Relaxed structures: Pm-3m BaMoO3(100) on Fd-3m Ge(100)

5 cells of BaMoO3(100) on 5 of Ge(100), with [01-2] along [01-3]; the film is strained by −0.7% and −0.7% in the plane and +0.7% along its normal. The learned potential PET-MAD placed the film on the substrate, for up to three pairs of terminations. DFT then relaxed up to 6 Å on each side of the interface, with the rest of the substrate held and the rest of the film rigid, and the same atoms of each slab alone.

The interface (15 Ba, 80 Ge, 10 H, 15 Mo and 45 O atoms), relaxed in r2SCAN+rVV10:
165
Lattice="4.0008 8.0016 0 -8.0016 4.0008 0 0 0 48" pbc="T T F"
H -2.807 2.016 6.608
H -1.188 2.007 6.613
H -6.807 6.016 6.608
H -5.189 6.008 6.613
H -2.807 6.016 6.608
H -1.188 6.008 6.613
H 1.194 6.016 6.608
H 2.812 6.008 6.613
H -2.807 10.017 6.608
H -1.188 10.009 6.613
Ge -3.996 2.009 7.552
Ge 0.005 2.009 7.552
Ge -3.996 6.01 7.552
Ge 0.005 6.01 7.552
Ge -3.996 10.011 7.552
Ge 0.003 0.008 8.93
Ge -3.997 4.009 8.93
Ge 0.003 4.009 8.93
Ge -3.997 8.01 8.93
Ge 0.003 8.01 8.93
Ge -5.998 4.005 10.339
Ge -1.997 4.005 10.339
Ge 2.004 4.005 10.339
Ge -1.997 8.006 10.339
Ge 2.004 8.006 10.339
Ge -1.999 2.005 11.76
Ge -6 6.005 11.76
Ge -1.999 6.005 11.76
Ge 2.001 6.005 11.76
Ge -2 10.006 11.76
Ge -4.001 2 13.176
Ge 0 2 13.176
Ge -4.001 6.001 13.176
Ge 0 6.001 13.176
Ge -4.001 10.002 13.176
Ge 0 0 14.591
Ge -4.001 4.001 14.591
Ge 0 4.001 14.591
Ge -4.001 8.002 14.591
Ge 0 8.002 14.591
Ge -6.001 4.001 16.005
Ge -2 4.001 16.005
Ge 2 4.001 16.005
Ge -2 8.002 16.005
Ge 2 8.002 16.005
Ge -2 2 17.42
Ge -6.001 6.001 17.42
Ge -2 6.001 17.42
Ge 2 6.001 17.42
Ge -2 10.002 17.42
Ge -4.001 2 18.834
Ge 0 2 18.834
Ge -4.001 6.001 18.834
Ge 0 6.001 18.834
Ge -4.001 10.002 18.834
Ge 0 0 20.249
Ge -4.001 4.001 20.249
Ge 0 4.001 20.249
Ge -4.001 8.002 20.249
Ge 0 8.002 20.249
Ge -6.001 4.001 21.663
Ge -2 4.001 21.663
Ge 2 4.001 21.663
Ge -2 8.002 21.663
Ge 2 8.002 21.663
Ge -2 2 23.078
Ge -6.001 6.001 23.078
Ge -2 6.001 23.078
Ge 2 6.001 23.078
Ge -2 10.002 23.078
Ge -0.001 2.127 24.495
Ge 0.003 5.936 24.537
Ge -3.993 5.969 24.477
Ge 0.017 9.942 24.492
Ge -4.02 10.039 24.479
Ge -0.009 0.113 25.816
Ge -4.089 8.002 25.845
Ge -3.921 3.936 25.873
Ge 0.036 7.941 25.929
Ge 0 4.012 26.126
Ge -5.957 4.09 27.189
Ge -2.04 7.884 27.248
Ge 2.074 8.004 27.331
Ge -5.916 7.935 27.529
Ge -2.086 4.033 27.553
Ge -2.795 10.006 28.069
Ge 2.789 6.052 28.644
Ge -2.628 1.897 28.695
Ge -5.323 5.835 28.78
Ge -2.807 6.129 28.779
O -4.454 3.231 31.132
O -7.229 3.625 31.111
O -0.855 8.373 31.086
Mo 0.741 9.618 31.094
Mo -5.658 4.824 31.207
Mo 3.169 6.397 31.159
Mo -2.402 7.175 31.201
O 1.968 7.989 31.187
O -3.624 8.791 31.171
O -1.594 2.86 31.292
O 1.547 5.177 31.323
O -1.186 5.588 31.343
O 1.129 2.427 31.357
Mo -0.031 4.01 31.42
O -4.03 6.004 31.432
Ba -0.465 1.157 33.144
Ba -2.027 10.003 33.105
Ba -2.876 4.377 33.172
Ba 0.389 6.869 33.152
Ba -5.186 7.622 33.178
O -0.026 4.015 33.316
O -5.671 4.749 33.307
O 3.209 6.419 33.317
O -2.396 7.256 33.303
O 0.738 9.599 33.294
O 1.172 2.405 35.302
O -1.634 2.799 35.3
O -4.434 3.206 35.304
Mo -0.03 4.007 35.316
Mo -5.641 4.81 35.285
O 1.574 5.213 35.303
O -1.234 5.606 35.304
O -4.031 6.005 35.286
Mo 3.173 6.402 35.288
Mo -2.425 7.201 35.286
O 1.969 8.008 35.299
O -0.827 8.41 35.307
O -3.628 8.804 35.306
Mo 0.767 9.611 35.289
O -3.235 11.605 35.313
Ba -0.432 1.204 37.298
O -0.029 4.007 37.297
Ba -2.833 4.405 37.298
O -5.63 4.807 37.297
O 3.172 6.407 37.297
Ba 0.368 6.805 37.298
O -2.429 7.207 37.297
Ba -5.233 7.605 37.298
O 0.771 9.608 37.297
Ba -2.032 10.006 37.298
Mo -0.031 4.005 39.342
Mo -5.632 4.805 39.342
Mo 3.17 6.405 39.342
Mo -2.431 7.206 39.342
Mo 0.77 9.606 39.342
O 1.171 2.405 39.36
O -1.631 2.805 39.362
O -4.43 3.205 39.36
O 1.57 5.205 39.362
O -1.229 5.606 39.36
O -4.031 6.006 39.362
O 1.971 8.006 39.36
O -0.831 8.406 39.362
O -3.63 8.806 39.36
O -3.231 11.607 39.362
Ba -0.429 1.205 41.297
Ba -2.829 4.406 41.297
Ba 0.372 6.806 41.297
Ba -5.229 7.606 41.297
Ba -2.029 10.007 41.297
O -0.031 4.003 41.366
O -5.632 4.803 41.366
O 3.17 6.403 41.366
O -2.431 7.204 41.366
O 0.769 9.604 41.366

The strained slab of Pm-3m BaMoO3(100) alone (15 Ba, 15 Mo and 45 O atoms), relaxed in r2SCAN+rVV10:
75
Lattice="4.0008 8.0016 0 -8.0016 4.0008 0 0 0 24" pbc="T T F"
O 1.183 2.404 6.959
O -1.618 2.804 6.959
O -4.419 3.204 6.959
Mo -0.019 4.004 7.038
Mo -5.62 4.804 7.038
O 1.582 5.204 6.959
O -1.218 5.605 6.959
O -4.019 6.004 6.959
Mo 3.182 6.404 7.038
Mo -2.419 7.205 7.038
O 1.983 8.005 6.959
O -0.818 8.405 6.959
O -3.619 8.805 6.959
Mo 0.782 9.605 7.038
O -3.219 11.605 6.959
Ba -0.418 1.204 8.91
Ba -2.819 4.404 8.91
Ba 0.382 6.805 8.91
Ba -5.219 7.605 8.91
Ba -2.018 10.005 8.91
O -0.018 4.004 8.996
O -5.619 4.804 8.996
O 3.183 6.405 8.996
O -2.418 7.205 8.996
O 0.783 9.605 8.996
O 1.183 2.404 11.002
O -1.618 2.804 11.002
O -4.419 3.204 11.002
Mo -0.018 4.004 11.017
Mo -5.619 4.804 11.017
O 1.583 5.204 11.002
O -1.218 5.604 11.002
O -4.018 6.004 11.002
Mo 3.183 6.404 11.017
Mo -2.418 7.205 11.017
O 1.983 8.005 11.002
O -0.818 8.405 11.002
O -3.618 8.805 11.002
Mo 0.782 9.605 11.017
O -3.218 11.605 11.002
Ba -0.419 1.202 13
O -0.016 4.005 12.999
Ba -2.82 4.403 13
O -5.617 4.805 12.999
O 3.184 6.406 12.999
Ba 0.381 6.803 13
O -2.417 7.206 12.999
Ba -5.22 7.604 13
O 0.784 9.606 12.999
Ba -2.02 10.004 13
Mo -0.018 4.003 15.044
Mo -5.619 4.803 15.044
Mo 3.183 6.404 15.044
Mo -2.418 7.204 15.044
Mo 0.782 9.604 15.044
O 1.184 2.403 15.062
O -1.618 2.803 15.064
O -4.417 3.204 15.062
O 1.583 5.204 15.064
O -1.217 5.604 15.062
O -4.019 6.004 15.064
O 1.984 8.004 15.062
O -0.818 8.404 15.064
O -3.617 8.805 15.062
O -3.218 11.605 15.064
Ba -0.416 1.204 16.999
Ba -2.816 4.404 16.999
Ba 0.384 6.805 16.999
Ba -5.217 7.605 16.999
Ba -2.016 10.005 16.999
O -0.018 4.001 17.068
O -5.619 4.801 17.068
O 3.182 6.402 17.068
O -2.419 7.202 17.068
O 0.782 9.602 17.068

The interface (15 Ba, 80 Ge, 10 H, 15 Mo and 45 O atoms), relaxed in r2SCAN+rVV10:
165
Lattice="4.0008 8.0016 0 -8.0016 4.0008 0 0 0 50.4" pbc="T T F"
H -2.807 2.016 7.582
H -1.188 2.007 7.588
H -6.807 6.016 7.582
H -5.189 6.008 7.588
H -2.807 6.016 7.582
H -1.188 6.008 7.588
H 1.194 6.016 7.582
H 2.812 6.008 7.588
H -2.807 10.017 7.582
H -1.188 10.009 7.588
Ge -3.996 2.009 8.527
Ge 0.005 2.009 8.527
Ge -3.996 6.01 8.527
Ge 0.005 6.01 8.527
Ge -3.996 10.011 8.527
Ge 0.003 0.008 9.904
Ge -3.997 4.009 9.904
Ge 0.003 4.009 9.904
Ge -3.997 8.01 9.904
Ge 0.003 8.01 9.904
Ge -5.998 4.005 11.313
Ge -1.997 4.005 11.313
Ge 2.004 4.005 11.313
Ge -1.997 8.006 11.313
Ge 2.004 8.006 11.313
Ge -1.999 2.005 12.734
Ge -6 6.005 12.734
Ge -1.999 6.005 12.734
Ge 2.001 6.005 12.734
Ge -2 10.006 12.734
Ge -4.001 2 14.151
Ge 0 2 14.151
Ge -4.001 6.001 14.151
Ge 0 6.001 14.151
Ge -4.001 10.002 14.151
Ge 0 0 15.565
Ge -4.001 4.001 15.565
Ge 0 4.001 15.565
Ge -4.001 8.002 15.565
Ge 0 8.002 15.565
Ge -6.001 4.001 16.98
Ge -2 4.001 16.98
Ge 2 4.001 16.98
Ge -2 8.002 16.98
Ge 2 8.002 16.98
Ge -2 2 18.395
Ge -6.001 6.001 18.395
Ge -2 6.001 18.395
Ge 2 6.001 18.395
Ge -2 10.002 18.395
Ge -4.001 2 19.809
Ge 0 2 19.809
Ge -4.001 6.001 19.809
Ge 0 6.001 19.809
Ge -4.001 10.002 19.809
Ge 0 0 21.224
Ge -4.001 4.001 21.224
Ge 0 4.001 21.224
Ge -4.001 8.002 21.224
Ge 0 8.002 21.224
Ge -6.001 4.001 22.638
Ge -2 4.001 22.638
Ge 2 4.001 22.638
Ge -2 8.002 22.638
Ge 2 8.002 22.638
Ge -2 2 24.052
Ge -6.001 6.001 24.052
Ge -2 6.001 24.052
Ge 2 6.001 24.052
Ge -2 10.002 24.052
Ge -0.003 2.085 25.463
Ge -4.004 5.945 25.454
Ge 0.001 5.981 25.501
Ge 0.007 9.912 25.473
Ge -4.001 10.075 25.454
Ge -4.004 8.009 26.731
Ge 0.027 0.105 26.861
Ge -4.046 3.905 26.857
Ge 0.003 4.022 26.989
Ge -0.014 7.954 26.981
Ge -6.01 3.999 28.328
Ge -5.895 8.006 28.286
Ge -2.119 7.977 28.272
Ge -2.068 3.962 28.382
Ge 2.095 7.99 28.367
Ge -2.734 1.942 29.621
Ge -5.374 6.013 29.65
Ge -2.771 6.014 29.634
Ge 2.78 5.957 29.64
Ge -2.572 9.971 29.66
Ba -3.93 8.019 32.228
Ba -4.737 2.412 32.468
Ba -1.525 4.814 32.499
Ba -7.094 5.607 32.533
Ba 1.661 7.246 32.505
O -1.842 2.02 32.785
O 1.237 4.395 32.77
O -4.298 5.148 32.795
O -1.099 7.622 32.763
O -3.549 10.89 32.797
O -0.73 0.408 34.745
Mo -1.913 2.017 34.7
O -0.307 3.212 34.739
O -3.103 3.617 34.722
O -5.92 4.018 34.725
Mo 1.291 4.413 34.673
Mo -4.308 5.218 34.681
O 0.083 6.019 34.701
O -2.713 6.413 34.694
O -5.516 6.81 34.688
Mo -1.13 7.622 34.669
O 0.478 8.825 34.7
O -2.322 9.218 34.687
O -5.124 9.612 34.688
Mo -3.528 10.806 34.682
O -1.925 2.014 36.748
Ba -4.721 2.415 36.707
O 1.294 4.417 36.742
Ba -1.51 4.82 36.711
O -4.314 5.223 36.746
Ba -7.114 5.612 36.712
Ba 1.676 7.213 36.71
O -1.123 7.619 36.741
Ba -3.918 8.014 36.699
O -3.52 10.801 36.746
O -0.715 0.415 38.746
Mo -1.917 2.014 38.73
O -0.316 3.214 38.748
O -3.116 3.615 38.746
O -5.918 4.014 38.748
Mo 1.284 4.414 38.73
Mo -4.318 5.215 38.73
O 0.085 6.016 38.746
O -2.717 6.415 38.748
O -5.516 6.816 38.746
Mo -1.117 7.615 38.73
O 0.484 8.815 38.748
O -2.316 9.216 38.746
O -5.117 9.615 38.748
Mo -3.517 10.816 38.73
O -1.916 2.011 40.775
Ba -4.719 2.414 40.83
O 1.284 4.411 40.775
Ba -1.518 4.814 40.83
O -4.317 5.212 40.775
Ba -7.119 5.614 40.83
Ba 1.682 7.215 40.83
O -1.116 7.612 40.775
Ba -3.919 8.015 40.83
O -3.517 10.813 40.775
Mo -1.916 2.014 42.715
Mo 1.284 4.415 42.715
Mo -4.317 5.215 42.715
Mo -1.116 7.615 42.715
Mo -3.517 10.816 42.715
O -0.716 0.414 42.802
O -0.318 3.213 42.801
O -3.117 3.615 42.802
O -5.919 4.013 42.801
O 0.084 6.016 42.802
O -2.719 6.413 42.801
O -5.517 6.816 42.802
O 0.482 8.814 42.801
O -2.317 9.216 42.802
O -5.119 9.614 42.801

The strained slab of Pm-3m BaMoO3(100) alone (15 Ba, 15 Mo and 45 O atoms), relaxed in r2SCAN+rVV10:
75
Lattice="4.0008 8.0016 0 -8.0016 4.0008 0 0 0 24" pbc="T T F"
O -1.918 2.006 6.948
O 1.283 4.407 6.948
O -4.319 5.207 6.949
O -1.118 7.607 6.949
O -3.519 10.808 6.948
Ba -4.719 2.407 7.001
Ba -1.519 4.808 7.001
Ba -7.119 5.608 7.001
Ba 1.683 7.208 7
Ba -3.918 8.008 7.001
O -0.718 0.407 8.958
Mo -1.918 2.007 8.962
O -0.318 3.207 8.958
O -3.118 3.607 8.958
O -5.919 4.007 8.959
Mo 1.282 4.408 8.962
Mo -4.319 5.208 8.962
O 0.082 6.008 8.958
O -2.719 6.408 8.959
O -5.519 6.808 8.958
Mo -1.118 7.608 8.962
O 0.482 8.808 8.958
O -2.318 9.209 8.958
O -5.119 9.609 8.959
Mo -3.519 10.809 8.962
O -1.919 2.007 11.017
Ba -4.719 2.408 11.008
O 1.282 4.408 11.017
Ba -1.519 4.808 11.008
O -4.319 5.208 11.017
Ba -7.12 5.608 11.009
Ba 1.682 7.208 11.008
O -1.118 7.609 11.017
Ba -3.919 8.009 11.008
O -3.519 10.809 11.017
O -0.717 0.409 13.011
Mo -1.919 2.008 12.995
O -0.318 3.208 13.012
O -3.118 3.609 13.011
O -5.919 4.008 13.012
Mo 1.282 4.408 12.995
Mo -4.319 5.208 12.995
O 0.083 6.01 13.011
O -2.719 6.409 13.012
O -5.518 6.81 13.011
Mo -1.119 7.609 12.995
O 0.482 8.809 13.012
O -2.317 9.21 13.011
O -5.119 9.609 13.012
Mo -3.519 10.809 12.995
O -1.918 2.005 15.04
O 1.283 4.405 15.04
O -4.319 5.205 15.04
O -1.118 7.606 15.04
O -3.518 10.807 15.04
Ba -4.721 2.408 15.095
Ba -1.52 4.808 15.095
Ba -7.121 5.608 15.095
Ba 1.681 7.209 15.095
Ba -3.921 8.009 15.095
Mo -1.918 2.008 16.98
Mo 1.283 4.409 16.98
Mo -4.319 5.209 16.98
Mo -1.118 7.609 16.98
Mo -3.518 10.81 16.98
O -0.718 0.408 17.067
O -0.32 3.207 17.065
O -3.119 3.609 17.067
O -5.921 4.007 17.065
O 0.082 6.009 17.067
O -2.72 6.407 17.065
O -5.519 6.809 17.067
O 0.48 8.808 17.065
O -2.319 9.21 17.067
O -5.121 9.608 17.065
